Relaxed structures: amorphous SiO2/HfO2 with an oxide layer of 75% Ag and 25% Ge

Each slab has the added oxide between SiO2 below and HfO2 above. Learned potentials melted, quenched and relaxed it. DFT then relaxed only its middle, for up to 12 steps.

A slab (Ag6Ge2Hf24O103Si24), relaxed in r2SCAN:
159
Lattice="10.5 0 0 0 10.5 0 0 0 28" pbc="T T F"
O 3.106 8.949 5.025
O 0.48 10.253 5.054
O 5.95 8.423 5.176
O 4.925 0.256 5.505
O 8.492 9.428 5.613
Si 4.584 9.181 5.703
Si 1.683 9.349 5.748
O 8.967 1.576 5.754
Si 9.61 0.079 5.932
O 7.892 6.78 5.851
Si 7.364 8.308 6.02
O 0.907 7.991 6.141
O 6.48 2.259 6.269
O 8.209 4.13 6.444
O 10.202 5.732 6.564
Si 5.309 1.259 6.71
Si 8.014 2.541 6.676
Si 8.597 5.654 6.795
O 3.987 2.076 7.078
O 2.145 10.183 7.06
Si 0.682 6.831 7.22
O 4.511 8.769 7.297
O 10.131 0.107 7.49
O 2.105 6.207 7.591
O 7.072 8.589 7.604
O 5.833 0.377 7.972
O 1.533 2.036 8.038
Si 1.116 0.447 8.053
O 8.243 2.182 8.248
Si 5.747 9.278 8.242
Si 3.064 2.583 8.276
O 3.358 4.165 8.344
O 8.265 6.064 8.345
O 0.012 7.313 8.624
Si 2.675 5.5 8.911
O 3.645 6.679 9.417
Si 9.103 6.989 9.398
O 1.399 0.01 9.527
O 3.647 1.864 9.637
O 5.223 8.854 9.71
Si 7.781 1.901 9.804
Ag 0.069 3.581 9.763
O 8.383 8.363 9.839
O 6.223 2.207 10.111
O 8.392 0.436 10.198
O 1.867 4.919 10.212
Si 4.119 7.854 10.443
O 8.616 3.001 10.704
Si 4.735 2.194 10.838
O 9.385 6.153 10.752
O 2.704 8.666 10.888
Si 8.896 9.528 10.851
Si 1.502 9.772 10.937
O 10.492 9.154 11.059
O 4.168 3.687 11.311
Si 2.632 4.237 11.606
O 4.801 6.979 11.575
O 1.719 2.91 11.777
O 1.637 0.335 12.114
O 4.825 1.169 12.068
Si 8.722 6.064 12.271
O 7.157 6.374 12.265
O 8.265 9.396 12.308
Si 8.856 3.045 12.367
Ag 1.22 7.126 12.495
O 10.026 1.958 12.608
O 5.216 9.173 12.632
O 9.255 4.592 12.714
O 2.509 5.337 12.726
Si 1.135 1.742 12.777
Ge 5.847 7.522 12.928
O 7.543 2.649 13.133
O 9.442 7.23 13.208
Si 5.063 0.113 13.375
Si 8.536 8.564 13.693
Ag 4.597 4.495 13.934
O 4.89 6.646 14.146
O 7.072 8.091 14.225
O 6.413 0.316 14.289
O 1.56 1.826 14.278
O 3.8 0.204 14.36
O 4.963 2.557 14.723
Ag 1.773 5.826 14.837
O 9.052 9.419 14.91
Hf 6.878 2.335 14.991
Hf 3.225 1.832 15.483
O 2.579 3.751 15.616
Ge 4.508 7.144 15.771
O 3.098 8.171 15.782
O 7.308 4.01 15.897
Hf 7.158 9.687 16.106
Ag 0.345 3.6 16.329
O 7.79 1.13 16.367
Ag 0.258 9.582 16.423
O 5.591 8.26 16.631
O 2.247 0.477 16.821
O 4.699 5.793 16.868
O 5.328 0.202 17.033
O 1.754 5.833 17.03
Hf 3.701 9.521 17.238
O 8.473 6.33 17.284
O 4.149 2.59 17.39
Hf 3.15 4.386 17.505
O 8.445 9.49 17.576
Hf 7.912 4.423 17.709
O 9.348 3.007 17.796
O 0.289 8.326 18.314
Hf 8.5 1.201 18.387
O 1.739 3.209 18.378
O 6.894 2.71 18.452
O 3.522 8.074 18.559
Hf 1.666 1.348 18.688
Hf 5.343 1.517 18.677
Hf 1.532 6.878 18.709
Hf 5.365 6.898 18.739
Hf 8.841 7.577 18.704
O 10.371 0.581 19.046
O 3.455 0.361 19.097
O 6.651 5.328 19.1
O 6.881 7.996 19.059
O 6.866 0.308 19.216
O 3.405 5.511 19.183
O 10.353 5.884 19.214
O 1.637 1.529 20.788
O 5.138 1.528 20.792
O 8.638 1.53 20.791
O 1.639 6.781 20.797
O 5.138 6.777 20.794
O 8.642 6.781 20.794
O 5.14 4.25 20.988
O 1.641 4.253 20.987
O 8.641 4.253 20.991
O 1.641 9.502 20.99
O 5.141 9.5 20.986
O 8.64 9.502 20.988
Hf 3.392 0.114 21.272
Hf 6.892 0.116 21.275
Hf 10.389 0.116 21.273
Hf 3.391 5.367 21.277
Hf 6.891 5.365 21.276
Hf 10.391 5.368 21.279
Hf 1.64 2.778 22.374
Hf 5.14 2.778 22.378
Hf 8.64 2.778 22.377
Hf 1.639 8.03 22.382
Hf 5.14 8.029 22.378
Hf 8.64 8.03 22.379
O 3.39 1.482 22.742
O 6.891 1.482 22.749
O 10.39 1.483 22.744
O 6.891 6.733 22.748
O 3.39 3.924 22.802
O 6.889 3.924 22.803
O 10.393 3.923 22.801
O 3.392 6.733 22.75
O 10.389 6.735 22.753
O 3.391 9.175 22.802
O 6.888 9.175 22.802
O 10.389 9.177 22.801

A slab (Ag6Ge2Hf24O103Si24), relaxed in r2SCAN:
159
Lattice="10.5 0 0 0 10.5 0 0 0 29" pbc="T T F"
O 5.563 3.87 5.387
O 8.309 4.967 5.401
O 2.836 3.386 5.621
O 0.028 6.51 5.661
O 0.514 9.245 5.777
O 0.252 3.848 5.885
O 1.137 1.319 6.079
Si 7.028 4.199 6.089
Si 9.777 5.136 6.123
O 6.629 0.207 6.282
O 9.182 0.542 6.3
O 7.637 2.713 6.297
Si 4.324 3.213 6.263
O 4.456 1.588 6.392
Si 1.472 2.885 6.358
O 4.326 9.26 6.441
Si 0.607 7.782 6.491
Si 0.201 0.11 6.612
Si 5.103 0.162 6.833
Si 7.81 1.194 6.797
O 2.194 7.564 6.809
O 6.644 5.121 7.384
Si 3.623 8.075 7.38
O 4.559 6.758 7.593
O 4.365 4.037 7.686
O 9.522 5.233 7.71
O 10.154 7.907 7.814
O 1.792 2.909 7.949
Si 5.218 5.362 8.152
O 0.399 10.289 8.233
O 5.194 0.178 8.441
O 7.838 1.337 8.399
O 3.38 8.829 8.805
Si 10.381 8.952 9.046
O 10.251 1.997 9.293
Si 9.495 4.93 9.267
Si 1.061 2.95 9.365
Si 8.656 2.176 9.533
O 8.37 3.783 9.505
Si 4.439 9.788 9.524
O 0.482 4.421 9.65
O 5.38 5.4 9.804
O 9.074 9.351 9.969
O 0.788 8.099 10.095
O 9.339 6.244 10.181
O 5.573 8.851 10.188
O 2.097 2.608 10.537
O 3.654 0.152 10.609
Si 0.009 7.001 11.037
O 8.376 1.699 11.051
Si 5.131 5.57 11.444
O 3.54 5.761 11.642
Si 8.916 9.202 11.592
Si 5.834 8.579 11.738
O 1.002 6.031 11.771
O 5.781 6.994 11.987
Si 1.856 2.522 12.139
O 9.636 7.857 12.111
O 7.352 9.112 12.076
Si 3.388 10.356 12.179
Si 9.313 1.509 12.379
O 0.265 2.221 12.351
O 5.663 4.378 12.432
O 9.597 10.401 12.407
O 2.368 9.186 12.537
Si 2.275 5.546 12.624
O 4.889 9.628 12.612
O 2.802 1.312 12.665
O 2.167 3.929 12.891
O 8.444 1.885 13.656
Ag 6.967 10.274 13.945
O 2.315 6.47 13.971
Si 5.471 3.949 14.061
O 9.884 5.16 14.078
O 4.84 2.483 14.313
Hf 2.311 8.687 14.485
Ag 10.035 7.173 14.639
O 4.611 5.166 14.693
O 6.881 3.996 14.947
O 3.223 10.439 14.936
O 0.503 8.996 15.033
Ag 1.377 1.13 15.122
Ge 0.034 4.361 15.414
Hf 8.084 2.497 15.536
O 10.271 2.563 15.495
Ag 9.144 9.986 15.639
O 6.73 0.952 15.66
Hf 4.711 1.019 15.811
O 3.556 7.879 15.847
Hf 3.164 5.846 15.929
O 1.701 4.407 15.971
Ag 6.342 5.858 16.446
O 9.254 4.339 16.757
O 4.368 2.25 17.227
O 8.599 1.695 17.352
O 4.086 4.856 17.483
O 2.106 6.744 17.465
O 4.608 10.139 17.48
O 1.507 1.769 17.61
Hf 10.278 2.754 17.833
O 8.826 9.434 17.785
O 1.369 9.377 17.908
O 5.223 7.251 17.97
Hf 3.517 8.382 17.983
Hf 2.93 3.249 18.19
Ge 10.278 8.692 18.415
Ag 8.138 5.067 18.491
O 0.937 4.222 18.688
O 10.31 7.044 18.937
O 6.648 1.748 19.117
Hf 8.216 0.54 19.205
Hf 1.55 0.491 19.314
Hf 5.033 0.65 19.266
Hf 4.863 5.764 19.277
Hf 1.551 6.074 19.288
O 10.111 1.691 19.465
O 3.201 1.801 19.552
O 3.242 7.14 19.644
O 6.501 4.755 19.722
O 3.225 9.757 19.69
O 3.219 4.531 19.785
O 10.269 9.742 19.839
O 6.625 9.819 19.75
O 1.415 0.45 21.404
O 4.92 0.447 21.403
O 8.418 0.451 21.404
O 1.424 5.7 21.417
O 4.923 5.699 21.417
O 8.426 5.704 21.424
O 1.419 3.173 21.609
O 4.922 3.172 21.606
O 8.422 3.177 21.612
O 1.424 8.42 21.601
O 4.922 8.418 21.602
O 8.423 8.423 21.61
Hf 3.172 4.288 21.898
Hf 6.671 4.291 21.903
Hf 10.172 4.291 21.905
Hf 3.173 9.537 21.884
Hf 6.671 9.536 21.888
Hf 10.174 9.539 21.886
Hf 1.419 1.698 22.992
Hf 4.92 1.698 22.991
Hf 8.419 1.698 22.993
Hf 1.425 6.954 22.999
Hf 4.923 6.952 23
Hf 8.425 6.955 23.006
O 3.17 0.405 23.355
O 6.668 0.404 23.36
O 10.167 0.404 23.361
O 3.17 2.846 23.421
O 6.668 2.845 23.425
O 10.17 2.845 23.427
O 3.175 5.657 23.372
O 6.673 5.657 23.378
O 10.18 5.658 23.381
O 3.173 8.102 23.42
O 6.671 8.1 23.421
O 10.177 8.101 23.419

A slab (Ag6Ge2Hf24O103Si24), relaxed in r2SCAN:
159
Lattice="10.5 0 0 0 10.5 0 0 0 28" pbc="T T F"
O 8.124 0.929 5.045
O 9.106 3.44 5.245
O 7.974 6.078 5.189
O 0.269 1.223 5.317
O 7.489 8.835 5.262
O 5.513 0.102 5.358
Si 9.298 1.867 5.683
Si 7.098 10.354 5.707
O 2.879 0.58 5.857
O 4.642 2.486 5.95
Si 7.268 7.373 5.942
Si 8.251 4.642 5.967
O 5.643 7.14 5.982
O 1.047 9.253 6.121
Si 1.318 0.357 6.237
Si 4.408 0.924 6.241
O 6.774 4.021 6.167
O 4.247 4.987 6.204
O 2.831 7.26 6.301
Si 5.257 3.793 6.636
Si 4.265 6.544 6.624
Si 1.547 7.996 7.028
O 7.22 0.104 7.318
O 9.171 1.807 7.303
O 0.276 7.023 7.31
O 9.016 5.047 7.357
O 8.074 7.434 7.376
O 4.71 0.629 7.831
O 1.049 0.831 7.774
Si 9.333 6.546 7.93
O 5.75 8.758 8.135
O 5.366 3.629 8.249
O 4.401 6.579 8.246
O 2.059 8.61 8.435
Si 6.03 10.327 8.372
Si 10.263 1.562 8.455
O 2.837 3.448 8.808
O 0.181 2.995 9.028
Si 4.988 7.739 9.263
O 9.513 0.602 9.524
Si 4.344 3.692 9.514
O 9.565 6.564 9.54
Si 1.527 3.511 9.73
O 6.701 0.082 9.795
O 1.228 5.079 10.044
Si 2.262 8.824 10.014
O 3.837 8.524 10.134
Si 8.156 0.528 10.426
O 5.031 2.441 10.393
O 4.236 4.92 10.486
Si 0.382 6.354 10.526
O 5.911 7.277 10.533
Ag 7.786 5.431 10.69
O 1.277 7.691 10.685
O 1.962 10.278 10.703
O 7.789 2.096 10.778
O 1.75 2.493 10.985
Si 6.323 2.453 11.354
Si 2.024 1.068 11.711
O 8.412 10.085 11.665
O 10.222 5.954 11.936
O 6.576 3.935 12.008
Ag 2.897 4.999 12.178
Si 6.044 7.268 12.228
O 3.427 1.174 12.488
O 7.563 6.88 12.48
O 6.012 1.476 12.633
O 0.905 0.955 12.893
O 5.154 5.976 12.938
Ag 9.138 8.342 12.95
O 5.48 8.532 13.067
Si 5.754 4.516 13.3
Ag 8.844 0.595 13.415
Si 4.609 1.739 13.417
Si 0.172 5.92 13.499
O 4.55 3.407 13.603
O 1.26 4.708 13.706
O 0.768 7.384 13.858
O 9.415 5.586 14.439
Ag 6.813 9.474 14.498
Ge 1.158 0.947 14.643
O 6.737 4.558 14.571
O 4.579 1.027 14.843
O 9.967 1.197 15.134
Ag 4.704 7.693 15.071
O 1.819 9.937 15.082
O 2.146 2.251 15.301
Hf 1.741 8.002 15.546
Hf 1.835 4.34 15.631
O 2.589 6.146 15.64
Hf 8.294 4.607 15.701
O 7.915 10.214 16.283
O 8.353 2.773 16.388
Hf 4.095 1.79 16.604
O 0.094 4.401 16.614
Ge 8.909 1.118 16.654
O 0.208 8.001 16.726
O 5.76 2.707 16.766
O 3.331 8.443 16.84
O 3.279 3.776 17.032
O 7.016 7.932 17.306
O 7.33 5.02 17.432
O 5.126 0.18 17.549
O 10.318 0.934 17.739
O 2.719 0.854 18.051
Hf 6.961 9.809 18.155
O 7.748 1.184 18.289
Hf 6.953 3.061 18.26
Hf 3.673 9.503 18.39
O 5.039 6.19 18.528
Hf 0.016 4.625 18.618
Hf 3.575 4.976 18.638
Hf 6.998 6.602 18.64
Hf 10.492 7.849 18.605
O 1.642 5.944 18.673
O 9.275 6.26 18.705
Hf 1.065 1.053 19.102
O 8.793 8.854 19.126
O 1.646 9.128 19.148
O 1.496 3.134 19.166
O 8.884 3.535 19.174
O 5.182 3.562 19.193
O 5.404 8.787 19.206
O 0.037 4.923 20.786
O 3.533 4.931 20.783
O 7.032 4.932 20.786
O 0.033 10.173 20.782
O 3.533 10.18 20.779
O 7.033 10.18 20.781
O 0.035 2.397 20.976
O 3.534 2.405 20.979
O 7.037 2.406 20.974
O 0.033 7.647 20.967
O 3.534 7.653 20.981
O 7.033 7.654 20.979
Hf 1.784 3.518 21.268
Hf 5.285 3.522 21.264
Hf 8.787 3.52 21.267
Hf 1.782 8.767 21.26
Hf 5.283 8.77 21.266
Hf 8.784 8.769 21.261
Hf 0.033 0.929 22.367
Hf 3.532 0.932 22.364
Hf 7.034 0.936 22.363
Hf 0.034 6.184 22.365
Hf 3.533 6.182 22.37
Hf 7.033 6.185 22.37
O 1.786 4.889 22.74
O 5.282 4.891 22.738
O 8.784 4.891 22.739
O 1.782 10.137 22.732
O 5.281 10.142 22.735
O 8.782 10.139 22.734
O 1.781 2.079 22.797
O 5.286 2.082 22.789
O 8.784 2.081 22.794
O 1.778 7.332 22.791
O 5.284 7.333 22.798
O 8.787 7.334 22.79

A slab (Ag6Ge2Hf24O103Si24), relaxed in r2SCAN:
159
Lattice="10.5 0 0 0 10.5 0 0 0 29" pbc="T T F"
O 7.371 4.934 5.441
O 4.651 5.591 5.413
O 2.756 3.813 5.649
O 6.246 7.569 5.628
O 1.428 1.684 5.688
O 9.384 2.866 5.683
Si 6.162 5.963 5.93
O 9.777 0.232 5.952
O 4.251 1.66 6.115
Si 3.29 5.213 6.232
O 2.093 6.323 6.244
Si 10.389 1.69 6.256
Si 2.782 2.344 6.337
O 6.855 2.518 6.293
Si 8.045 3.649 6.269
O 6.211 10.37 6.254
O 8.3 8.687 6.401
O 0.492 8.458 6.591
Si 6.706 8.83 6.574
Si 5.757 1.38 6.728
Si 9.676 9.382 6.836
Si 1.117 7.121 7.282
O 6.214 5.723 7.535
O 8.59 4.231 7.709
O 3.717 4.89 7.762
O 10.267 6.33 7.768
O 10.495 1.789 7.888
O 2.528 2.356 7.956
O 6.161 8.542 8.07
O 5.701 1.542 8.341
O 9.468 9.701 8.407
Si 9.78 4.975 8.535
O 0.676 4.146 8.573
Si 5.046 5.304 8.567
O 2.06 7.514 8.554
Si 1.121 2.605 8.73
O 5.408 3.949 9.431
Si 5.351 8.174 9.41
O 3.999 9.1 9.435
O 1.45 9.94 9.398
O 4.862 6.621 9.485
Si 2.462 8.679 9.585
Si 5.31 2.338 9.741
Si 10.352 9.79 9.784
O 9.21 4.994 10.049
O 1.356 2.26 10.215
O 3.849 1.924 10.396
O 10.221 8.314 10.462
O 6.231 8.496 10.697
O 10.058 0.53 10.867
O 6.251 1.902 11.02
O 2.225 8.056 11.089
O 0.746 5.868 11.28
Si 0.442 1.805 11.436
Si 9.953 4.849 11.505
Si 0.717 7.486 11.484
O 10.185 3.204 11.835
Si 3.213 2.06 11.889
O 1.759 1.345 12.346
O 3.083 3.604 12.303
Si 6.388 8.644 12.303
Si 6.021 1.32 12.554
O 6.29 10.232 12.613
O 9.105 5.509 12.679
O 7.798 8.083 12.752
O 4.331 1.381 12.929
Ag 3.041 9.206 12.942
O 0.341 7.94 12.962
O 5.141 7.872 13.049
O 6.84 2.113 13.65
O 4.25 5.446 13.783
Ag 7.525 4.138 13.926
Ge 2.938 4.319 13.899
Hf 9.17 7.254 13.899
O 1.276 4.717 14.104
Si 4.726 6.902 14.355
O 2.253 10.133 14.83
O 3.42 7.585 15.027
O 3.253 3.156 15.229
O 8.612 5.678 15.158
Hf 3.513 1.045 15.308
O 6.023 6.709 15.279
O 0.315 7.079 15.413
Ag 8.251 1.911 15.476
O 8.359 8.271 15.477
Ag 6.978 9.825 15.59
O 5.12 0.197 15.684
Hf 0.136 5.059 15.701
Hf 1.663 8.485 15.873
O 9.858 3.321 16.399
Hf 7.62 6.828 16.619
Ag 4.777 8.598 16.807
O 0.282 9.58 16.804
O 1.605 4.908 17.025
O 2.878 1.419 17.177
Hf 2.965 3.51 17.41
O 8.635 0.699 17.489
O 4.89 4.01 17.482
O 9.144 5.559 17.648
O 2.556 8.347 17.628
O 6.015 6.974 17.929
O 8.461 8.049 18.218
O 6.175 1.655 18.422
Hf 9.94 3.681 18.375
Hf 9.728 9.65 18.365
O 1.173 2.762 18.59
Si 7.715 1.29 18.706
Ag 5.714 9.681 19.047
O 8.354 2.741 19.119
Hf 5.514 3.407 19.216
Hf 2.277 1.222 19.258
O 0.36 7.932 19.349
O 3.694 2.675 19.361
Hf 9.391 6.63 19.369
Ge 5.502 6.449 19.525
Hf 2.435 8.348 19.58
O 7.787 0.001 19.721
O 4.259 7.722 19.726
O 3.496 10.179 19.729
O 0.665 10.478 19.655
O 0.115 5.082 19.755
O 4.325 5.133 19.776
O 7.092 5.385 19.753
O 2.187 1.309 21.43
O 5.681 1.307 21.424
O 9.19 1.31 21.422
O 2.187 6.557 21.427
O 5.685 6.558 21.426
O 9.188 6.561 21.424
O 2.185 4.035 21.62
O 5.682 4.037 21.615
O 9.184 4.039 21.617
O 2.188 9.284 21.618
O 5.683 9.286 21.622
O 9.187 9.29 21.618
Hf 0.434 5.155 21.91
Hf 3.934 5.156 21.911
Hf 7.434 5.155 21.91
Hf 0.438 10.406 21.911
Hf 3.935 10.405 21.915
Hf 7.435 10.404 21.909
Hf 2.185 2.571 23.012
Hf 5.683 2.57 23.005
Hf 9.185 2.569 23.005
Hf 2.185 7.82 23.009
Hf 5.685 7.819 23.01
Hf 9.186 7.822 23.006
O 0.435 1.281 23.381
O 3.936 1.282 23.384
O 7.436 1.28 23.375
O 0.432 3.722 23.435
O 3.935 3.723 23.438
O 7.432 3.72 23.431
O 0.435 6.532 23.378
O 3.934 6.53 23.382
O 7.436 6.531 23.378
O 0.436 8.973 23.436
O 3.934 8.972 23.442
O 7.435 8.972 23.435

A slab (Ag6Ge2Hf24O103Si24), relaxed in r2SCAN:
159
Lattice="10.5 0 0 0 10.5 0 0 0 29" pbc="T T F"
O 0.847 8.879 5.328
O 0.932 1.259 5.544
O 0.265 6.257 5.655
O 2.784 7.264 5.671
Si 1.23 7.497 6.099
O 1.045 3.868 6.249
Si 0.783 10.255 6.179
O 8.918 4.305 6.317
O 5.348 8.243 6.281
O 4.71 5.647 6.408
Si 4.135 7.156 6.528
Si 10.377 4.962 6.562
Si 1.398 2.364 6.673
O 9.794 10.191 6.776
O 8.168 1.87 6.899
O 2.973 2.084 6.975
O 4.761 0.127 7.065
O 6.418 3.913 7.096
O 2.071 10.156 7.198
Si 7.937 3.423 7.272
Si 5.804 9.42 7.349
O 7.31 9.97 7.281
Si 8.584 0.428 7.523
Si 3.33 0.616 7.604
Si 5.347 4.935 7.724
O 1.03 7.616 7.728
O 0.608 2.029 8.054
O 10.328 5.417 8.124
O 3.703 7.353 8.086
O 4.253 4.157 8.633
O 5.888 6.121 8.746
O 8.192 3.64 8.846
Si 0.256 6.779 8.893
O 5.713 8.797 8.852
O 9.165 0.664 9.045
Si 4.938 7.411 9.143
O 3.46 0.611 9.212
O 9.396 7.566 9.411
Si 0.01 1.458 9.451
Si 3.951 3.639 10.148
O 1.159 6.503 10.189
O 1.085 0.584 10.28
O 2.642 2.697 10.266
Si 8.879 3.718 10.303
O 10.097 2.674 10.419
Si 2.631 1.08 10.522
O 5.29 2.835 10.559
O 9.517 5.123 10.78
O 4.725 7.371 10.758
Si 8.684 7.849 10.851
O 8.373 9.412 11.057
O 3.546 4.794 11.238
O 7.305 7.061 11.201
O 7.754 3.407 11.38
Si 0.181 6.036 11.404
O 6.836 1.012 11.681
Si 6.41 2.579 11.696
O 3.201 0.652 11.947
Si 5.89 7.53 11.899
O 9.843 7.34 11.954
Si 7.363 10.079 12.165
O 6.063 9.099 12.312
O 1.101 5.347 12.487
Si 2.65 4.793 12.589
O 5.92 3.138 13.087
O 2.422 3.321 13.222
O 5.638 6.733 13.277
O 8.223 10.109 13.538
O 3.274 5.791 13.659
Ag 10.488 8.933 13.753
O 2.454 9.053 13.889
Hf 3.324 0.347 13.958
Ag 8.647 1.546 14.347
Ag 9.903 5.765 14.539
Si 4.652 6.125 14.453
O 4.988 1.197 14.632
O 1.667 1.281 14.667
Ge 1.595 3.027 14.76
Hf 5.93 2.971 15.043
O 10.491 3.589 15.043
Ag 7.895 8.4 14.956
O 5.286 4.822 15.128
O 7.876 3.207 15.479
O 0.661 7.425 15.475
O 4.173 7.188 15.563
Hf 2.522 8.254 15.71
Ag 0.257 0.236 15.93
O 2.799 3.601 15.876
O 3.445 10.063 16.051
O 8.382 6.61 16.169
O 9.472 9.312 16.733
Ag 7.916 0.377 16.758
Hf 9.328 3.571 16.932
O 5.127 2.443 17.007
Hf 10.189 7.59 17.334
Ge 3.583 3.188 17.363
O 6.166 9.499 17.437
Hf 4.606 0.252 17.542
O 0.264 2.232 17.504
O 0.384 5.51 17.502
O 6.028 5.956 17.632
Si 7.613 6.191 17.571
O 1.554 8.488 17.578
O 8.13 2.278 17.955
O 8.366 4.863 18.068
O 2.993 1.767 18.218
O 3.214 4.571 18.348
O 8.151 7.501 18.466
O 3.598 9.726 18.775
Hf 1.235 1.863 19.138
Hf 1.392 5.522 19.159
Hf 4.849 5.609 19.198
Hf 6.901 8.958 19.224
O 2.986 6.842 19.343
Hf 2.152 8.713 19.507
O 8.25 10.435 19.514
O 5.776 0.46 19.592
Hf 7.436 1.656 19.64
O 0.413 7.278 19.602
O 0.847 0.054 19.731
O 0.677 3.707 19.775
O 5.572 3.847 19.762
O 5.66 7.395 19.807
O 3.982 1.982 21.366
O 9.229 1.981 21.362
O 3.977 5.474 21.368
O 9.226 5.474 21.369
O 3.981 8.973 21.369
O 9.229 8.971 21.367
O 1.255 1.977 21.562
O 6.506 1.976 21.558
O 1.252 5.476 21.571
O 6.504 5.475 21.565
O 1.255 8.973 21.565
O 6.505 8.974 21.562
Hf 0.143 0.226 21.849
Hf 5.393 0.226 21.851
Hf 0.14 3.725 21.855
Hf 5.389 3.725 21.85
Hf 0.14 7.225 21.858
Hf 5.39 7.223 21.852
Hf 2.727 1.976 22.95
Hf 7.977 1.976 22.946
Hf 2.726 5.474 22.954
Hf 7.975 5.474 22.953
Hf 2.726 8.974 22.953
Hf 7.975 8.974 22.95
O 4.02 0.227 23.321
O 9.269 0.228 23.316
O 4.018 3.725 23.324
O 9.268 3.724 23.326
O 4.017 7.224 23.323
O 9.267 7.225 23.328
O 1.58 0.226 23.376
O 6.83 0.227 23.375
O 1.577 3.724 23.381
O 6.827 3.724 23.375
O 1.577 7.227 23.385
O 6.827 7.226 23.378
